Relaxed crystal structures

Li2ZnSi (P63/mmc), relaxed in PBE:
{"group": "P6_3/mmc", "cell": {"a": 4.215, "c": 8.201}, "sites": [["Zn", "2b", 0, 0, 0.25], ["Si", "2c", "1/3", "2/3", 0.25], ["Li", "4f", "1/3", "2/3", 0.5828]]}

Li2ZnAl (F-43m), relaxed in PBE:
{"group": "F-43m", "cell": {"a": 6.215}, "sites": [["Zn", "4a", 0, 0, 0], ["Al", "4c", 0.25, 0.25, 0.25], ["Li", "4b", 0.5, 0.5, 0.5], ["Li", "4d", 0.75, 0.75, 0.75]]}

Li2MgZn (F-43m), relaxed in PBE:
{"group": "F-43m", "cell": {"a": 6.537}, "sites": [["Zn", "4a", 0, 0, 0], ["Mg", "4c", 0.25, 0.25, 0.25], ["Li", "4b", 0.5, 0.5, 0.5], ["Li", "4d", 0.75, 0.75, 0.75]]}

Li12Zn5Al3 (R3m), relaxed in PBE:
{"group": "R3m", "cell": {"a": 8.823, "c": 13.841}, "sites": [["Zn", "3a", 0, 0, 0.198], ["Zn", "9b", 0.4999, 0.5001, 0.1974], ["Zn", "3a", 0, 0, 0.8142], ["Al", "9b", 0.4994, 0.5006, 0.8125], ["Li", "3a", 0, 0, 0.0073], ["Li", "9b", 0.497, 0.503, 0.0077], ["Li", "3a", 0, 0, 0.4066], ["Li", "9b", 0.4972, 0.5028, 0.4052], ["Li", "3a", 0, 0, 0.6009], ["Li", "9b", 0.5005, 0.4995, 0.598]]}

Li5Zn2Al (P21/m), relaxed in PBE:
{"group": "P2_1/m", "cell": {"a": 5.239, "b": 4.416, "c": 10.99, "beta": 98.97}, "sites": [["Zn", "2e", 0.1066, 0.25, 0.9642], ["Zn", "2e", 0.1462, 0.25, 0.7281], ["Al", "2e", 0.3527, 0.75, 0.6573], ["Li", "2e", 0.3725, 0.75, 0.91], ["Li", "2e", 0.624, 0.25, 0.8424], ["Li", "2e", 0.8907, 0.75, 0.7824], ["Li", "2e", 0.6359, 0.25, 0.6012], ["Li", "2e", 0.8517, 0.75, 0.5196]]}

Li5Zn2Si (P-6m2), relaxed in PBE:
{"group": "P-6m2", "cell": {"a": 4.407, "c": 7.956}, "sites": [["Zn", "1a", 0, 0, 0], ["Zn", "1c", "1/3", "2/3", 0], ["Li", "2i", "2/3", "1/3", 0.172], ["Li", "1b", 0, 0, 0.5], ["Si", "1f", "2/3", "1/3", 0.5], ["Li", "2h", "1/3", "2/3", 0.3455]]}

Li6Zn2Si (P-3m1), relaxed in PBE:
{"group": "P-3m1", "cell": {"a": 4.361, "c": 8.155}, "sites": [["Si", "1a", 0, 0, 0], ["Li", "2d", "1/3", "2/3", 0.1217], ["Li", "2d", "2/3", "1/3", 0.1839], ["Li", "2c", 0, 0, 0.3291], ["Zn", "2d", "1/3", "2/3", 0.4719]]}

Li7Sc2Zn3 (P4/mmm), relaxed in PBE:
{"group": "P4/mmm", "cell": {"a": 3.323, "c": 20.291}, "sites": [["Zn", "1a", 0, 0, 0], ["Sc", "2h", 0.5, 0.5, 0.0826], ["Zn", "2g", 0, 0, 0.1667], ["Li", "2h", 0.5, 0.5, 0.2353], ["Li", "2g", 0, 0, 0.3207], ["Li", "2h", 0.5, 0.5, 0.4114], ["Li", "1b", 0, 0, 0.5]]}

Li5Zn2Al (R-3m), relaxed in PBE:
{"group": "R-3m", "cell": {"a": 4.426, "c": 44.334}, "sites": [["Li", "6c", 0, 0, 0.0299], ["Zn", "6c", 0, 0, 0.095], ["Li", "6c", 0, 0, 0.1543], ["Al", "6c", 0, 0, 0.2205], ["Li", "6c", 0, 0, 0.2818], ["Zn", "6c", 0, 0, 0.3419], ["Li", "6c", 0, 0, 0.407], ["Li", "6c", 0, 0, 0.4656]]}

Li13Zn5Si2 (R3m), relaxed in PBE:
{"group": "R3m", "cell": {"a": 4.352, "c": 55.025}, "sites": [["Si", "3a", 0, 0, 0], ["Li", "3a", 0, 0, 0.3507], ["Li", "3a", 0, 0, 0.6976], ["Li", "3a", 0, 0, 0.0485], ["Si", "3a", 0, 0, 0.4001], ["Zn", "3a", 0, 0, 0.7473], ["Li", "3a", 0, 0, 0.0967], ["Li", "3a", 0, 0, 0.4473], ["Zn", "3a", 0, 0, 0.7977], ["Zn", "3a", 0, 0, 0.1466], ["Li", "3a", 0, 0, 0.495], ["Li", "3a", 0, 0, 0.8451], ["Li", "3a", 0, 0, 0.1997], ["Li", "3a", 0, 0, 0.5525], ["Li", "3a", 0, 0, 0.9038], ["Zn", "3a", 0, 0, 0.2536], ["Zn", "3a", 0, 0, 0.5998], ["Li", "3a", 0, 0, 0.9521], ["Li", "3a", 0, 0, 0.3049], ["Li", "3a", 0, 0, 0.6517]]}
